Relaxed crystal structures

YBi2O4Cl (P4/mmm), relaxed in HSE06:
{"group": "P4/mmm", "cell": {"a": 3.85, "c": 9.003}, "sites": [["Bi", "2h", 0.5, 0.5, 0.2755], ["Y", "1a", 0, 0, 0], ["O", "4i", 0, 0.5, 0.1534], ["Cl", "1b", 0, 0, 0.5]]}

Bi4Si3O11(O2) (C2), relaxed in HSE06:
{"group": "I2", "cell": {"a": 10.235, "b": 10.663, "c": 10.68, "beta": 91.65}, "sites": [["Bi", "4c", 0.8336, 0.085, 0.0596], ["Bi", "4c", 0.1598, 0.9024, 0.6012], ["Bi", "4c", 0.0905, 0.3458, 0.3342], ["Bi", "4c", 0.9158, 0.6521, 0.8364], ["Si", "4c", 0.1214, -0.0012, 0.2528], ["Si", "4c", 0.7426, 0.2567, 0.3946], ["Si", "2a", 0, 0.3679, 0], ["Si", "2b", 0.5, 0.1203, 0], ["O", "4c", 0.8526, 0.1596, 0.3348], ["O", "4c", 0.1629, 0.8324, 0.7884], ["O", "4c", 0.156, 0.344, 0.5265], ["O", "4c", 0.8644, 0.6791, 0.0281], ["O", "4c", 0.0311, 0.0525, 0.1353], ["O", "4c", 0.9587, 0.9401, 0.6316], ["O", "4c", 0.0506, 0.5385, 0.3803], ["O", "4c", 0.9417, 0.4545, 0.8844], ["O", "4c", 0.8855, 0.2795, 0.0576], ["O", "4c", 0.1232, 0.706, 0.5473], ["O", "4c", 0.2894, 0.385, 0.3023], ["O", "4c", 0.7108, 0.6167, 0.8024], ["O", "4c", 0.7754, 0.076, 0.2571]]}

Bi3Cu(PO4)3Cl (P21/m), relaxed in HSE06:
{"group": "P2_1/m", "cell": {"a": 20.333, "b": 7.033, "c": 4.833, "beta": 95.45}, "sites": [["Cu", "2a", 0, 0, 0], ["Cl", "2e", 0.0342, 0.25, 0.2209], ["Bi", "2e", 0.1753, 0.25, 0.7314], ["Bi", "2e", 0.419, 0.25, 0.6843], ["Bi", "2e", 0.6689, 0.25, 0.6508], ["P", "2e", 0.2827, 0.25, 0.2438], ["P", "2e", 0.5311, 0.25, 0.2025], ["P", "2e", 0.7831, 0.25, 0.1682], ["O", "2e", 0.2106, 0.25, 0.3275], ["O", "2e", 0.4597, 0.25, 0.293], ["O", "2e", 0.7122, 0.25, 0.2696], ["O", "2e", 0.2737, 0.25, 0.9208], ["O", "2e", 0.5215, 0.25, 0.8826], ["O", "2e", 0.7693, 0.25, 0.8486], ["O", "4f", 0.3218, 0.078, 0.3541], ["O", "4f", 0.5707, 0.0773, 0.3137], ["O", "4f", 0.8217, 0.0717, 0.2652]]}

PbBiO2(NO3) (C2221), relaxed in HSE06:
{"group": "C222_1", "cell": {"a": 5.67, "b": 15.195, "c": 5.61}, "sites": [["Pb", "4b", 0, 0.4118, 0.25], ["Bi", "4b", 0, 0.0709, 0.25], ["N", "4b", 0, 0.754, 0.25], ["O", "4a", 0.2352, 0, 0], ["O", "4a", 0.7601, 0, 0], ["O", "4b", 0, 0.8363, 0.25], ["O", "8c", 0.1489, 0.7138, 0.3688]]}

La3Bi9O16(NO3)4 (Pmm2), relaxed in HSE06:
{"group": "Pmm2", "cell": {"a": 7.895, "b": 7.896, "c": 10.473}, "sites": [["La", "1a", 0, 0, 0], ["La", "1b", 0, 0.5, 0.0017], ["La", "1c", 0.5, 0, 0.0016], ["Bi", "1d", 0.5, 0.5, 0.0041], ["Bi", "4i", 0.2501, 0.2501, 0.2466], ["Bi", "4i", 0.2511, 0.2511, 0.7567], ["N", "1a", 0, 0, 0.5041], ["N", "1b", 0, 0.5, 0.4972], ["N", "1c", 0.5, 0, 0.4967], ["N", "1d", 0.5, 0.5, 0.5047], ["O", "1a", 0, 0, 0.6231], ["O", "1b", 0, 0.5, 0.3778], ["O", "1c", 0.5, 0, 0.3773], ["O", "1d", 0.5, 0.5, 0.624], ["O", "2e", 0.2486, 0, 0.1469], ["O", "2e", 0.2504, 0, 0.8575], ["O", "2e", 0.3638, 0, 0.5549], ["O", "2f", 0.1363, 0.5, 0.5554], ["O", "2f", 0.2515, 0.5, 0.8588], ["O", "2f", 0.2544, 0.5, 0.1454], ["O", "2g", 0, 0.1363, 0.4457], ["O", "2g", 0, 0.2505, 0.1454], ["O", "2g", 0, 0.2523, 0.8561], ["O", "2h", 0.5, 0.2494, 0.8574], ["O", "2h", 0.5, 0.2527, 0.1439], ["O", "2h", 0.5, 0.3637, 0.4465]]}

Bi2SiO4S (Pca21), relaxed in HSE06:
{"group": "Pbc2_1", "cell": {"a": 6.386, "b": 7.506, "c": 11.404}, "sites": [["Bi", "4a", 0.17, 0.1061, 0.26], ["Bi", "4a", 0.6217, 0.2607, 0.0234], ["Si", "4a", 0.1441, 0.2135, -0.0048], ["S", "4a", 0.5006, 0.3035, 0.237], ["O", "4a", 0.3002, 0.0481, 0.0283], ["O", "4a", 0.3054, 0.3796, 0.9688], ["O", "4a", 0.9915, 0.2407, 0.108], ["O", "4a", 1.0118, 0.1966, 0.8738]]}

BaBiO2(IO3) (Cmc21), relaxed in HSE06:
{"group": "Cmc2_1", "cell": {"a": 6.2, "b": 17.516, "c": 5.699}, "sites": [["Ba", "4a", 0, 0.4167, 0.25], ["Bi", "4a", 0, 0.0562, 0.2417], ["I", "4a", 0, 0.7584, 0.206], ["O", "8b", 0.2144, -0.0007, -0.0022], ["O", "8b", 0.2214, 0.7987, 0.37], ["O", "4a", 0, 0.6612, 0.305]]}
